Relaxed structures from a DFT study of an interstitial N2 molecule in amorphous In-Ga oxide (In:Ga = 3:1)

They can include metastable forms and reference structures, such as a clean host or a free molecule. Learned potentials proposed many of the starting structures, and made any amorphous part.

A periodic cell (Ga18In54N2O108), relaxed in r2SCAN:
182
Lattice="13.3577 0 0 0 13.3577 0 0 0 13.3577" pbc="T T T"
In 8.331 6.774 0.036
Ga 11.662 10.353 0.037
O 2.142 13.316 0.05
O 8.717 2.218 0.062
In 13.253 4.635 0.24
In 0.934 8.7 0.178
O 0.119 10.582 0.341
O 11.726 8.53 0.445
O 11.574 5.907 0.514
O 8.336 8.797 0.499
O 6.411 6.133 0.737
O 2.753 10.058 0.681
O 11.698 3.097 0.871
Ga 11.476 13.182 0.871
O 3.524 2.443 1.045
In 10.057 4.422 1.037
O 10.638 11.515 0.991
Ga 4.325 9.197 1.266
O 13.183 0.034 1.425
In 1.326 1.633 1.37
In 1.356 11.863 1.454
O 6.509 3.056 1.561
In 6.49 11.919 1.609
O 1.331 4.495 1.702
O 4.861 13.157 1.715
O 1.12 7.601 1.849
In 2.666 6.1 1.881
In 8.187 1.886 2.038
O 9.365 6.264 1.985
O 4.153 7.606 2.144
O 10.378 0.579 2.191
In 11.423 7.175 2.233
Ga 8.409 9.06 2.249
O 5.448 10.239 2.213
Ga 4.822 3.063 2.259
O 7.746 13.329 2.542
O 9.468 3.358 2.799
O 4.345 4.796 2.754
In 5.839 6.414 2.804
O 8.017 10.758 2.784
O 2.203 0.247 2.869
In 11.432 2.265 2.853
In 9.675 12.071 2.96
O 0.141 2.301 3.137
O 9.892 8.512 3.214
O 0.884 10.734 3.245
O 7.148 8.11 3.346
O 12.035 5.36 3.374
In 4.176 0.195 3.634
In 1.07 8.632 3.572
In 0.544 4.326 3.677
O 11.168 10.975 3.847
O 4.905 2.14 3.89
O 1.9 5.962 3.987
O 12.461 8.025 3.992
In 8.777 6.846 4.109
In 6.323 10.109 4.136
O 7.373 5.333 4.197
Ga 12.895 11.374 4.337
Ga 7.3 0.065 4.395
O 5.792 12.367 4.429
O 7.538 1.909 4.5
O 12.877 13.158 4.524
In 1.256 0.998 4.607
O 10.748 2.203 4.823
O 2.082 3.117 4.795
In 3.438 4.814 4.757
O 4.843 6.567 4.848
O 4.4 9.891 4.873
O 8.792 12.543 4.92
In 9.027 3.451 4.972
In 10.938 9.242 5.009
In 12.177 6.249 5.305
O 2 8.618 5.312
Ga 6.053 2.585 5.506
O 10.331 7.248 5.582
O 3.108 13.292 5.554
O 7.577 10.08 5.801
In 11.675 0.762 5.935
In 3.924 8.095 5.882
O 12.773 10.305 5.908
O 4.891 3.975 5.984
O 13.04 4.461 5.959
In 6.315 5.64 6.129
O 10.216 4.744 6.188
In 3.929 11.364 6.153
Ga 8.905 11.426 6.385
O 0.375 1.403 6.5
O 7.452 3.76 6.495
O 7.75 7.14 6.499
O 5.741 1.19 6.673
O 10.094 10.043 6.744
In 1.313 3.28 6.786
O 10.565 12.645 6.889
O 2.403 5.125 7.005
O 13.261 7.269 7.03
In 0.945 9.296 6.961
Ga 7.197 8.849 7.119
O 5.353 8.892 7.289
In 3.773 0.792 7.444
In 9.447 6.284 7.414
O 2.297 10.84 7.366
In 11.591 3.852 7.51
O 5.034 12.286 7.631
O 11.165 1.849 7.715
Ga 1.526 6.538 7.697
O 2.671 7.975 7.736
O 4.999 6.194 7.788
In 11.638 11.043 7.837
O 2.977 2.587 7.91
O 7.938 12.036 7.911
Ga 6.686 0.126 7.953
O 8.137 1.332 8.118
In 4.147 4.318 8.057
O 13.272 12.431 8.09
O 0.083 3.177 8.516
In 9.81 0.296 8.613
In 13.033 1.072 8.748
In 7.722 3.263 8.669
O 10.268 7.619 8.73
Ga 1.518 11.808 8.714
O 7.884 9.098 8.78
O 13.035 9.617 8.773
O 9.206 4.691 8.903
O 5.657 3.314 9
In 4.447 8.036 8.972
O 11.836 5.288 9.107
In 12.311 7.449 9.07
O 2.805 13.112 9.102
N 7.078 6.124 9.317
O 10.106 11.51 9.399
O 0.935 6.502 9.465
Ga 8.331 10.778 9.498
O 5.883 0.359 9.683
In 4.722 11.805 9.66
O 11.435 0.331 9.879
O 4.047 9.867 9.921
In 0.362 4.472 10.055
N 6.664 5.638 10.207
In 9.052 8.052 10.364
O 6.679 11.164 10.383
O 1.229 11.366 10.512
O 0.501 1.297 10.663
In 5.399 2.242 10.744
In 10.382 4.757 10.723
O 4.11 6.99 10.711
Ga 13.309 9.979 10.717
O 7.635 2.733 10.867
O 2.24 4.582 10.874
O 10.508 2.704 10.995
O 12.341 8.355 10.98
O 8.989 0.022 11.063
Ga 10.821 12.434 11.061
In 2.083 0.086 11.217
O 8.879 9.923 11.163
In 2.12 6.684 11.339
In 6.995 12.906 11.516
O 3.489 1.74 11.557
O 12.418 4.282 11.643
O 10.233 6.715 11.576
O 1.652 8.881 11.57
O 11.82 10.943 11.612
Ga 9.097 1.794 11.665
O 7.288 7.566 11.658
O 3.929 12.176 11.658
In 3.354 10.126 11.874
In 12.37 2.079 11.972
O 5.173 4.053 12.115
In 7.076 9.637 12.265
Ga 11.878 7.206 12.423
O 11.271 0.355 12.513
O 6.071 1.116 12.502
In 5.169 6.584 12.469
In 3.045 3.638 12.568
O 0.387 6.635 12.627
O 8.758 4.82 12.773
In 7.028 3.56 12.932
O 5.005 8.936 12.858
O 0.917 2.766 13.023
O 7.026 11.548 13.078
O 3.216 5.898 13.163
In 4.195 0.565 13.294

A periodic cell (Ga18In54N2O108), relaxed in HSE06:
182
Lattice="13.3577 0 0 0 13.3577 0 0 0 13.3577" pbc="T T T"
Ga 11.648 10.325 0.018
O 2.178 13.282 0.037
O 8.689 2.297 0.113
In 8.281 6.798 0.121
In 0.955 8.655 0.1
In 13.224 4.612 0.23
O 0.125 10.524 0.196
O 11.677 8.511 0.435
O 11.552 5.899 0.519
O 8.358 8.812 0.538
O 2.783 10.131 0.698
O 6.363 6.188 0.765
O 11.667 3.135 0.914
Ga 11.527 13.153 0.882
O 10.669 11.501 0.988
O 3.509 2.447 1.054
In 10.027 4.422 1.052
Ga 4.318 9.251 1.306
In 1.318 1.559 1.362
In 1.379 11.769 1.364
O 13.244 13.291 1.421
O 6.46 3.112 1.556
In 6.508 11.949 1.609
O 1.318 4.54 1.664
O 4.896 13.192 1.719
O 1.164 7.644 1.814
In 2.662 6.118 1.871
O 9.359 6.257 2.026
In 8.103 1.962 2.067
O 4.142 7.64 2.146
O 10.467 0.548 2.209
In 11.395 7.157 2.229
O 5.444 10.293 2.242
Ga 4.783 3.097 2.275
Ga 8.396 9.099 2.287
O 7.783 0.016 2.511
In 11.417 2.279 2.85
O 9.442 3.36 2.842
O 4.31 4.824 2.777
In 5.801 6.456 2.842
O 8.021 10.804 2.782
O 2.237 0.28 2.883
In 9.696 12.087 2.947
O 0.134 2.293 3.111
O 9.873 8.508 3.226
O 0.855 10.703 3.175
O 12.056 5.357 3.381
O 7.131 8.159 3.36
In 1.055 8.622 3.549
In 4.19 0.209 3.633
In 0.556 4.321 3.621
O 11.167 10.967 3.822
O 4.917 2.147 3.884
O 1.873 5.969 3.969
O 12.452 8.013 3.967
In 8.747 6.859 4.115
O 7.276 5.43 4.177
In 6.299 10.161 4.152
Ga 12.896 11.364 4.282
Ga 7.322 0.072 4.358
O 5.814 12.398 4.393
O 7.537 1.908 4.506
O 12.924 13.134 4.542
In 1.265 1.016 4.584
O 10.775 2.18 4.822
O 2.062 3.151 4.781
In 3.409 4.851 4.774
O 4.787 6.593 4.883
O 4.393 9.941 4.92
O 8.79 12.535 4.896
In 9.063 3.381 5.028
In 10.936 9.236 4.98
In 12.189 6.249 5.287
O 1.98 8.652 5.289
Ga 6.046 2.586 5.508
O 10.338 7.225 5.563
O 3.112 13.303 5.56
O 7.545 10.064 5.801
In 11.729 0.76 5.921
In 3.898 8.14 5.88
O 12.76 10.302 5.865
O 4.887 3.985 5.958
O 13.05 4.491 5.99
In 6.294 5.655 6.125
O 10.213 4.714 6.208
In 3.831 11.384 6.175
Ga 8.849 11.415 6.352
O 0.396 1.413 6.475
O 7.45 3.759 6.47
O 7.764 7.113 6.523
O 5.733 1.196 6.688
O 10.075 10.068 6.683
In 1.323 3.279 6.776
O 10.567 12.678 6.846
In 0.894 9.278 6.933
O 2.411 5.114 7.019
O 13.274 7.277 7.047
Ga 7.196 8.824 7.12
O 5.364 8.814 7.292
In 9.466 6.269 7.411
O 2.221 10.819 7.37
In 3.769 0.776 7.46
In 11.637 3.852 7.488
O 4.984 12.281 7.627
O 11.199 1.859 7.687
Ga 1.536 6.532 7.7
O 2.68 7.965 7.719
O 5.037 6.131 7.824
In 11.598 11.069 7.758
O 2.989 2.576 7.881
O 7.909 12.05 7.867
Ga 6.685 0.145 7.956
In 4.179 4.276 8.033
O 13.227 12.441 8.119
O 8.141 1.346 8.156
O 0.114 3.156 8.523
In 9.829 0.32 8.552
In 7.712 3.275 8.685
O 10.289 7.59 8.733
O 12.899 9.638 8.719
Ga 1.471 11.791 8.726
In 13.023 1.073 8.762
O 7.926 9.103 8.756
O 9.191 4.695 8.91
O 5.663 3.27 9.006
In 4.452 7.98 8.97
O 11.861 5.272 9.08
In 12.325 7.442 9.098
O 2.761 13.083 9.098
N 7.074 6.131 9.426
O 10.073 11.587 9.365
O 0.952 6.477 9.466
Ga 8.348 10.777 9.478
In 4.75 11.767 9.644
O 5.877 0.337 9.677
O 11.381 0.412 9.892
O 4.134 9.824 9.914
In 0.388 4.468 10.042
N 6.687 5.587 10.286
In 9.06 8.029 10.357
O 6.717 11.17 10.374
O 1.163 11.259 10.491
Ga 13.063 10.119 10.618
O 0.5 1.22 10.666
In 10.433 4.748 10.673
O 4.193 6.914 10.702
In 5.412 2.215 10.764
O 7.625 2.745 10.896
O 2.23 4.538 10.919
O 12.454 8.398 11.001
O 10.489 2.737 11.083
O 8.914 9.905 11.13
Ga 10.751 12.528 11.082
O 8.981 0.048 11.186
In 2.122 0.075 11.21
In 2.187 6.609 11.357
O 10.331 6.693 11.481
In 6.996 12.884 11.52
O 3.491 1.71 11.569
O 12.455 4.241 11.616
O 11.682 10.987 11.597
O 3.911 12.132 11.602
Ga 9.065 1.837 11.721
O 7.338 7.596 11.694
O 1.967 8.671 11.694
In 12.39 2.064 11.949
In 3.435 10.089 11.868
O 5.159 3.937 12.115
In 7.158 9.649 12.282
Ga 11.892 7.193 12.426
O 11.324 0.37 12.541
O 6.064 1.057 12.498
In 5.148 6.739 12.53
In 3.066 3.614 12.589
O 0.365 6.598 12.604
O 8.718 4.888 12.834
In 7.011 3.627 12.938
O 5.054 8.961 12.912
O 0.878 2.716 13.057
O 7.013 11.533 13.085
O 3.265 5.873 13.18
In 4.2 0.584 13.316
